Relaxed structures from a DFT study of randomly placed interstitial N atoms in CoSi (P213); 3.1 per 100 lattice sites

They can include metastable forms, forms that only their symmetry keeps from distorting, and reference structures, such as a clean host or a free molecule. Many lattices were held, and may come from another functional. Learned potentials proposed many of the starting structures, and made any amorphous part.

A periodic cell (96 Co, 6 N and 96 Si atoms), relaxed in PBEsol with the lattice free:
198
Lattice="-0.0357 -8.8621 -8.9027 0.0201 -8.834 8.8747 -13.2857 -0.0118 -0.0419" pbc="T T T"
Co -3.787 -8.213 -8.253
Si -1.559 -8.177 -7.395
Si -10.405 -8.141 -7.394
Si -5.946 -8.142 -7.419
Co -7.246 -9.474 -6.162
Co -11.825 -9.53 -6.115
Co -2.895 -9.507 -6.059
Si -12.664 -7.409 -6.118
Si -8.166 -7.307 -6.036
Si -3.76 -7.345 -5.998
Si -9.768 -9.563 -5.321
Co -6.012 -11.775 -5.17
Co -10.489 -11.744 -5.165
Si -0.752 -9.559 -5.17
Si -5.156 -9.531 -5.243
Co -10.416 -7.336 -5.2
Si -5.112 -5.132 -5.158
Co -1.605 -11.723 -5.124
Co -6.016 -7.277 -5.131
Co -1.611 -7.299 -5.135
N -8.27 -9.6 -4.499
Si -12.029 -6.105 -4.11
Co -12.649 -12.652 -3.862
Co -12.703 -8.212 -3.874
Co -8.23 -12.698 -3.837
Co -3.774 -12.619 -3.805
Si -11.806 -10.386 -3.824
Si -2.917 -10.372 -3.831
Co -3.82 -8.223 -3.839
Si -2.948 -5.962 -3.768
Si -7.296 -5.901 -3.755
Co -12.721 -3.84 -3.786
Co -8.159 -3.756 -3.785
Co -3.793 -3.794 -3.804
Co -8.259 -7.972 -3.711
Si -7.298 -10.674 -3.605
Co -5.204 -10.439 -3.154
N -11.179 -5.054 -3.058
Si -5.922 -12.699 -2.998
Si -10.39 -12.588 -2.98
Si -1.508 -12.598 -2.957
Si -5.99 -8.159 -2.97
Si -1.576 -8.155 -2.973
Si -10.459 -8.086 -2.966
Co -9.483 -14.82 -2.869
Co -5.038 -14.845 -2.908
Co -9.546 -10.381 -2.923
Co -0.672 -10.442 -2.929
Co -9.457 -5.985 -2.868
Co -5.086 -6 -2.889
Co -0.736 -6.002 -2.891
Si -5.935 -3.711 -2.906
Si -1.577 -3.744 -2.915
Si -10.25 -3.62 -2.932
Co -11.761 -9.495 -1.702
Co -2.835 -9.471 -1.658
Si -12.612 -16.194 -1.585
Co -2.821 -13.984 -1.613
Co -11.718 -13.933 -1.619
Co -7.293 -13.895 -1.596
Si -3.6 -11.915 -1.573
Si -12.617 -11.782 -1.618
Co -7.343 -9.48 -1.6
Si -3.779 -7.356 -1.556
Si -12.655 -7.306 -1.626
Co -7.24 -5.099 -1.556
Co -2.902 -5.082 -1.594
Si -3.716 -16.184 -1.548
Si -8.134 -16.136 -1.531
Si -8.228 -11.765 -1.536
N -4.528 -10.472 -1.469
Si -8.177 -7.284 -1.502
Si -8.17 -3.088 -1.49
Si -12.686 -2.893 -1.507
Si -3.742 -2.916 -1.53
Co -11.928 -5.054 -1.405
Co -10.455 -11.74 -0.754
Si -0.761 -9.586 -0.796
Si -9.626 -9.479 -0.805
Co -10.422 -16.155 -0.704
Co -5.944 -16.078 -0.654
Co -1.566 -16.144 -0.676
Si -9.549 -13.964 -0.735
Si -5.1 -13.959 -0.737
Si -0.688 -13.996 -0.731
Co -6.008 -11.724 -0.746
Co -1.562 -11.729 -0.662
Co -5.998 -7.286 -0.666
Co -1.664 -7.263 -0.693
Co -10.48 -7.242 -0.691
Si -9.575 -5.134 -0.669
Si -5.107 -5.122 -0.709
Si -0.805 -5.13 -0.662
Co -10.561 -3.004 -0.662
Si -5.031 -0.703 -0.688
Si -0.716 -0.698 -0.692
Co -5.972 -2.855 -0.646
Co -1.616 -2.855 -0.642
Si -9.771 -0.662 -0.512
Si -5.348 -9.402 -0.422
Co -12.867 -8.233 0.381
Si -11.871 -10.403 0.525
Co -12.656 -17.076 0.563
Co -8.202 -17.022 0.604
Si -11.78 -14.817 0.602
Si -7.318 -14.776 0.648
Co -12.671 -12.667 0.551
Co -3.75 -12.655 0.625
Co -8.188 -12.588 0.646
Co -8.186 -8.212 0.618
Co -12.721 -3.791 0.647
Co -8.191 -3.806 0.648
Co -3.781 -3.79 0.637
Si -2.9 -14.809 0.671
Si -7.354 -10.392 0.657
Si -2.899 -10.362 0.719
Co -3.779 -8.184 0.676
Si -11.837 -5.944 0.697
Si -7.323 -5.947 0.692
Si -2.929 -5.944 0.696
Si -11.826 -1.573 0.659
Si -7.304 -1.513 0.683
Si -2.905 -1.52 0.691
Co -9.684 -10.407 1.262
Si -10.402 -12.621 1.406
Co -9.498 -14.837 1.477
Co -5.055 -14.822 1.54
Co -0.659 -14.847 1.533
Si -5.9 -12.575 1.484
Si -1.523 -12.601 1.496
Co -0.668 -10.447 1.539
Si -10.247 -8.135 1.511
Si -1.559 -8.142 1.504
Si -10.401 -3.765 1.496
Si -5.931 -3.746 1.496
Si -1.564 -3.724 1.529
Co -9.522 -1.614 1.535
Co -5.042 -1.591 1.547
Co -5.065 -10.422 1.605
Si -5.935 -8.07 1.585
Co -9.497 -5.993 1.551
Co -5.058 -5.982 1.567
Co -0.711 -5.968 1.585
Co -0.677 -1.576 1.571
N -11.921 -8.182 1.935
Co -11.728 -13.951 2.737
Co -7.242 -13.956 2.824
Co -2.868 -13.93 2.836
Co -7.177 -9.426 2.835
Co -7.258 -5.094 2.842
Si -8.005 -11.885 2.877
Si -12.633 -11.85 2.856
Si -3.71 -11.763 2.902
N -8.895 -10.416 2.918
Co -11.787 -9.764 2.875
Co -2.836 -9.496 2.878
Si -8.132 -7.31 2.933
Si -3.703 -7.32 2.916
Co -11.724 -5.067 2.854
Co -2.865 -5.064 2.881
Si -8.149 -2.963 2.863
Si -12.622 -2.923 2.879
Si -3.728 -2.905 2.902
Si -12.628 -7.137 3.104
Si -9.508 -13.967 3.641
Si -0.75 -13.955 3.7
Co -10.386 -11.727 3.677
Si -0.69 -9.572 3.746
Si -9.524 -5.091 3.707
Si -5.085 -5.119 3.726
Co -5.942 -11.706 3.781
Co -1.57 -11.728 3.772
Si -5.064 -9.535 3.75
Co -5.956 -7.25 3.8
Co -1.527 -7.299 3.777
Si -0.723 -5.072 3.751
Si -9.779 -9.342 3.912
Co -10.31 -7.192 3.89
Si -11.83 -10.454 5.101
Si -2.879 -10.367 5.124
Si -7.236 -10.307 5.135
Co -12.616 -8.233 5.074
Co -8.15 -8.172 5.119
Co -3.72 -8.187 5.068
Si -7.297 -5.947 5.142
Si -2.863 -5.949 5.116
Si -11.715 -5.918 5.151
Co -9.608 -10.362 5.827
Si -5.836 -8.099 5.923
Co -5.01 -10.412 5.994
Co -0.667 -10.429 6.017
Si -1.491 -8.15 5.96
Si -10.365 -8.098 6.014
Co -0.614 -5.987 6.001
Co -11.738 -9.507 7.269
Co -2.828 -9.479 7.291
Co -7.036 -9.285 7.305
N -8.579 -10.255 7.357

A periodic cell (96 Co, 6 N and 96 Si atoms), relaxed in PBEsol with the lattice free:
198
Lattice="4.4584 -8.8341 4.4384 13.3157 4.4034 0.0319 0.0228 4.4306 13.3192" pbc="T T T"
Co 5.106 0.636 0.655
Si 10.365 2.899 0.68
Si 2.958 0.646 1.501
Si 7.335 0.697 1.521
Si 11.794 0.711 1.529
Co 12.646 2.849 1.548
Co 3.791 -1.567 1.562
Co 8.202 2.86 1.57
Co 10.374 3.776 2.807
Si 5.135 -2.907 2.887
Si 9.665 -2.9 2.851
Co 1.599 -0.652 2.888
Co 6.006 -0.693 2.903
Co 10.463 -0.615 2.909
Co 14.83 -0.635 2.874
Si 5.169 1.469 2.894
Si 9.54 1.522 2.906
Si 13.993 1.531 2.948
Co 7.49 -2.823 3.563
Si 8.261 -5.082 3.701
Co 16.167 -2.837 3.728
Si 8.204 -0.646 3.697
Si 12.415 3.59 3.675
Si 8.164 3.729 3.745
N 13.369 5.004 3.715
Co 11.776 -2.853 3.796
Co 2.869 -2.835 3.773
Si 3.748 -0.703 3.752
Si 12.641 -0.7 3.763
Co 2.883 1.508 3.835
Co 11.697 1.488 3.772
Co 7.311 1.558 3.781
Si 3.49 -4.957 4.005
Co 5.155 -8.198 5.037
Si 10.442 -5.933 5.127
Si 6.042 -5.847 5.096
Co 5.048 -3.785 5.131
Co 9.607 -3.773 5.068
Co 13.967 -3.772 5.074
Si 10.429 -1.511 5.125
Si 5.852 -1.38 5.144
Co 9.505 0.629 5.081
Co 5.082 0.683 5.096
Si 10.321 2.89 5.096
N 6.783 -2.817 5.243
Si 1.562 -1.561 5.175
Si 14.803 -1.56 5.161
Co 13.999 0.658 5.166
Si 6.027 2.886 5.165
Co 0.771 0.575 5.351
Co 12.513 2.831 5.78
Si 16.222 -3.716 5.903
Si 11.782 0.643 5.925
Co 3.766 -5.956 6.037
Co 8.278 -5.997 5.965
Si 11.816 -3.734 5.96
Co 8.28 -1.565 5.996
Co 12.667 -1.571 6.024
Si 7.361 0.683 5.967
Co 8.228 2.84 6.023
Si 11.761 5.063 6.001
Si 2.934 -3.672 6.067
Co 3.82 -1.575 6.077
Si 2.969 0.683 6.051
Co 3.838 2.779 6.106
Si 7.648 -3.864 6.287
Si 5.369 -7.2 7.068
Co 10.445 -5.079 7.347
Si 9.695 -2.848 7.331
Co 14.926 -0.709 7.336
Co 10.479 -0.615 7.311
Si 9.576 1.519 7.348
Co 6.033 3.783 7.307
Co 10.404 3.756 7.331
Co 6.048 -5.107 7.38
Si 14.007 -2.913 7.358
Co 1.709 -0.633 7.38
Co 6.022 -0.625 7.354
Si 14.151 1.358 7.407
Si 0.725 1.505 7.449
Si 5.167 1.525 7.404
N 13.267 2.828 7.448
Si 5.163 -2.917 7.45
Si 8.296 -5.361 8.17
Si 3.779 -5.144 8.224
Co 11.806 -2.835 8.216
Si 3.79 -0.698 8.247
Si 8.22 -0.677 8.184
Si 12.654 -0.681 8.194
Co 7.319 1.562 8.233
Co 11.742 1.563 8.221
Si 3.76 3.733 8.204
Si 8.184 3.725 8.195
Co 2.912 -2.862 8.302
Co 7.41 -2.831 8.329
Co 16.112 -2.825 8.27
Co 2.897 1.581 8.307
Co 11.747 5.96 8.275
Si 12.403 3.849 8.514
N 8.134 -4.344 9.539
Co 13.969 -3.794 9.536
Co 9.798 -3.628 9.517
Co 9.567 0.652 9.527
Co 9.522 5.064 9.547
Co 5.058 -3.777 9.593
Si 5.956 -1.493 9.58
Si 10.497 -1.459 9.586
Si 14.868 -1.545 9.629
Co 14.02 0.606 9.572
Co 5.088 0.661 9.551
Si 1.549 2.908 9.607
Si 5.965 2.921 9.573
Si 10.371 2.881 9.622
Co 13.988 5.071 9.629
Si 5.953 -5.992 9.66
Si 14.876 2.896 9.678
Si 7.286 0.68 10.344
Si 11.881 -3.708 10.439
Si 2.932 0.709 10.433
Si 11.861 0.692 10.437
Co 8.185 2.869 10.434
Si 7.36 5.117 10.407
Co 3.813 -1.567 10.483
Co 12.73 -1.551 10.467
Co 17.118 -1.633 10.52
Co 8.275 -1.512 10.47
Si 16.254 0.654 10.466
Co 3.818 2.871 10.458
Si 11.8 5.189 10.51
Co 12.692 7.274 10.494
Si 7.086 -3.504 10.59
Co 12.675 2.859 10.553
Si 9.302 1.295 11.643
Co 10.509 -0.663 11.749
Co 6.004 3.796 11.741
Co 10.476 3.868 11.722
Co 5.995 -5.076 11.823
Si 9.639 -2.887 11.784
Si 14.043 -2.912 11.815
Co 14.956 -0.69 11.793
Co 6.02 -0.647 11.756
Si 5.136 1.53 11.797
Si 14.088 1.481 11.798
Co 1.635 3.739 11.758
Co 14.902 3.786 11.79
Si 9.569 5.96 11.818
Si 5.076 -2.877 11.892
Si 14.037 5.945 11.85
Si 12.707 -0.755 12.637
Si 3.742 -0.646 12.583
Co 7.266 1.559 12.645
Si 3.788 3.73 12.626
Si 8.142 3.76 12.608
Si 12.634 8.167 12.63
Co 7.362 -2.856 12.685
Co 11.794 -2.861 12.683
Si 8.202 -0.706 12.652
Si 17.096 -0.719 12.683
Co 12.004 1.424 12.713
Co 16.182 1.536 12.693
Co 2.9 1.585 12.674
N 10.342 2.151 12.695
Si 12.668 3.764 12.662
Co 7.31 6 12.672
Co 11.757 6.014 12.71
Co 9.654 0.636 13.931
Co 9.572 -3.756 13.957
Co 5.141 -3.739 14.018
Si 6.018 -1.497 13.99
Si 10.459 -1.529 14.009
Si 14.871 -1.534 14.045
Co 5.11 0.642 13.955
Co 14.016 0.614 13.997
Si 1.552 2.907 14.02
Si 5.987 2.909 14.019
Si 14.807 2.912 13.999
Co 9.507 5.098 13.966
Co 13.984 5.1 14.005
Si 10.447 3.063 14.146
Co 3.686 -1.572 14.658
Si 16.249 0.644 14.822
Si 2.93 0.696 14.817
Si 7.437 0.707 14.765
Si 7.436 -3.724 14.851
Co 8.289 -1.556 14.864
Co 12.711 -1.58 14.909
Si 11.892 0.672 14.893
Co 8.258 2.911 14.869
Co 12.659 2.878 14.873
Si 5.328 -3.014 16.206
Si 9.62 -2.883 16.229
Co 6.151 -0.555 16.151
Co 10.512 -0.644 16.165
Co 14.92 -0.634 16.191
Si 14.029 1.529 16.227
N 4.435 -1.548 16.311
Co 7.396 -2.831 17.114
Si 12.659 -0.685 17.065

A periodic cell (96 Co, 6 N and 96 Si atoms), relaxed in PBEsol with the lattice free:
198
Lattice="0.0382 -8.8577 -8.8338 0.0609 -8.8929 8.8689 -13.27 -4.3633 -0.0084" pbc="T T T"
Co -12.565 -12.59 -8.161
Si -2.86 -10.399 -8.101
Si -10.322 -12.571 -7.295
Co -9.445 -10.421 -7.255
Co -5.05 -10.403 -7.255
Co -0.579 -10.439 -7.253
Si -1.462 -8.178 -7.3
Co -11.656 -13.892 -5.976
Co -7.264 -13.893 -5.989
Co -7.25 -9.473 -5.984
Co -2.811 -9.498 -5.981
Si -12.528 -11.73 -5.937
Si -8.12 -11.734 -5.912
Si -3.702 -11.71 -5.944
Si -3.713 -7.373 -5.91
Si -5.114 -13.868 -5.166
Si -9.496 -13.948 -5.104
Co -1.537 -11.696 -5.051
Co -5.974 -11.65 -5.075
Si -0.646 -9.565 -5.104
Si -9.486 -9.546 -5.095
Si -5.094 -9.52 -5.105
Co -5.957 -7.267 -5.06
Co -10.368 -11.692 -5.045
Co -1.505 -7.327 -5.048
Co -12.589 -16.999 -3.777
Co -12.593 -12.595 -3.776
Co -8.177 -12.594 -3.76
Co -3.757 -12.524 -3.785
Co -12.539 -8.24 -3.804
Co -8.16 -8.191 -3.772
Co -3.757 -8.215 -3.755
Si -11.708 -14.758 -3.745
Si -7.293 -14.733 -3.727
Si -2.911 -14.589 -3.731
Si -11.693 -10.368 -3.707
Si -7.301 -10.337 -3.72
Si -2.875 -10.348 -3.731
Si -2.866 -5.985 -3.671
Co -5.041 -14.552 -2.963
Si -10.358 -16.947 -2.909
Si -1.481 -12.572 -2.891
Si -10.31 -12.549 -2.899
Si -5.957 -12.482 -2.906
Co -0.598 -10.443 -2.853
Si -10.304 -8.157 -2.897
Si -1.482 -8.167 -2.914
Si -5.918 -8.139 -2.897
Co -5.029 -5.978 -2.854
Si -1.465 -3.782 -2.903
Co -9.431 -14.835 -2.848
Co -0.564 -14.823 -2.824
Co -9.446 -10.405 -2.831
Co -5.053 -10.383 -2.845
Co -9.429 -5.998 -2.835
Co -0.605 -6.016 -2.835
N -4.959 -16.214 -2.217
Co -11.593 -13.872 -1.638
Co -11.642 -9.485 -1.552
Co -7.26 -9.476 -1.56
Co -2.882 -9.474 -1.586
Co -7.239 -5.082 -1.571
Co -2.826 -5.072 -1.554
Co -7.265 -18.399 -1.534
Co -11.648 -18.34 -1.519
Si -12.506 -16.195 -1.543
Si -8.098 -16.184 -1.502
Co -7.227 -13.902 -1.542
Co -2.827 -13.944 -1.514
Si -12.528 -11.694 -1.528
Si -8.122 -11.744 -1.499
Si -3.714 -11.738 -1.528
Si -12.485 -7.361 -1.47
Si -8.123 -7.33 -1.509
Si -3.714 -7.31 -1.519
Si -3.692 -2.875 -1.512
Si -3.528 -16.188 -1.279
Si -0.79 -9.526 -0.812
Co -10.309 -16.17 -0.655
Si -9.478 -13.97 -0.683
Si -0.62 -14.004 -0.683
Si -5.082 -13.936 -0.663
Co -1.544 -11.713 -0.676
Si -9.501 -9.537 -0.677
Si -5.114 -9.512 -0.704
Co -5.977 -7.252 -0.657
Co -1.517 -7.311 -0.661
Si -9.512 -5.14 -0.671
Si -5.089 -5.101 -0.703
Si -0.655 -5.133 -0.684
Si -5.041 -18.483 -0.624
Si -9.508 -18.409 -0.614
Co -1.397 -16.202 -0.597
Co -10.386 -11.693 -0.605
Co -5.97 -11.675 -0.632
Co -10.374 -7.282 -0.616
Co -5.975 -2.871 -0.623
Co -1.517 -2.865 -0.642
Co -5.998 -16.138 -0.532
N -12.58 -14.044 0.057
Co -12.436 -17.114 0.645
Co -3.757 -12.624 0.589
Co -3.799 -8.154 0.622
Co -3.777 -3.761 0.636
Si -11.636 -19.277 0.731
Si -7.235 -19.255 0.735
Co -8.114 -17.099 0.66
Co -3.701 -17.112 0.737
Si -7.249 -14.781 0.718
Si -2.808 -14.843 0.739
Co -8.144 -12.626 0.657
Si -7.316 -10.356 0.687
Si -11.697 -10.284 0.712
Si -2.88 -10.299 0.658
Co -12.596 -8.175 0.672
Co -8.194 -8.193 0.652
Si -11.729 -5.918 0.706
Si -7.326 -5.936 0.697
Si -2.896 -5.913 0.668
Co -8.2 -3.793 0.723
Co -12.621 -12.379 0.782
Si -11.492 -15.066 0.899
Si -1.242 -12.603 1.376
Si -10.301 -12.569 1.545
Si -5.874 -12.588 1.509
Co -5.076 -10.36 1.533
Si -10.347 -8.141 1.547
Si -5.965 -8.105 1.478
Si -1.567 -8.066 1.519
Co -5.093 -5.929 1.527
Si -5.943 -3.696 1.526
Si -1.501 -3.709 1.507
Si -10.187 -17.103 1.573
Si -5.858 -17.029 1.569
Co -9.368 -14.867 1.577
Co -4.952 -14.859 1.599
Co -0.574 -14.869 1.575
Co -9.452 -10.398 1.591
Co -0.552 -10.351 1.558
Co -9.489 -5.974 1.57
Co -0.647 -5.958 1.578
N -2.693 -12.525 2.277
Co -7.284 -9.476 2.839
Co -2.887 -9.407 2.82
Si -3.802 -7.229 2.83
Co -2.888 -4.975 2.788
Co -11.569 -18.405 2.886
Si -12.447 -16.264 2.916
Si -8.037 -16.209 2.932
Co -11.501 -14.012 2.891
Co -7.173 -13.941 2.864
Si -8.104 -11.786 2.896
Si -12.41 -11.714 2.888
Co -11.71 -9.482 2.905
Si -12.564 -7.282 2.904
Si -8.178 -7.299 2.885
Co -2.721 -14.18 3.03
Si -3.813 -11.493 3.029
Si -5.093 -9.39 3.633
Co -5.882 -11.79 3.745
Si -0.456 -9.842 3.741
Co -6.049 -7.192 3.711
Si -0.699 -5.046 3.702
Co -10.265 -16.19 3.797
Si -0.529 -14.108 3.778
Si -9.412 -14.019 3.751
Si -4.99 -14.021 3.763
Co -1.45 -11.858 3.794
Co -10.333 -11.71 3.831
Si -9.547 -9.523 3.751
Co -10.409 -7.25 3.772
Co -1.792 -7.015 3.772
N -0.343 -8.125 3.929
Si -7.076 -10.312 4.886
Co -8.119 -12.729 5.029
Si -2.996 -10.291 4.966
Co -8.191 -8.168 5.047
Co -3.943 -7.938 4.995
Si -11.545 -14.838 5.149
Si -7.216 -14.84 5.14
Co -3.649 -12.608 5.108
Si -11.755 -10.335 5.133
Co -12.424 -12.657 5.338
Si -6.092 -8.348 5.769
N -1.752 -9.556 5.908
Si -1.767 -7.837 5.935
Si -10.254 -12.609 6.003
Si -5.805 -12.642 5.96
Co -0.317 -10.671 6.01
Co -5.004 -10.428 5.971
Co -9.673 -10.267 6.032
N -8.031 -11.03 6.085
Co -11.582 -13.952 7.344
Si -12.503 -11.752 7.388
Si -8.088 -11.938 7.532
Co -2.817 -9.546 7.514
Co -10.298 -11.748 8.224
Si -0.558 -9.63 8.185
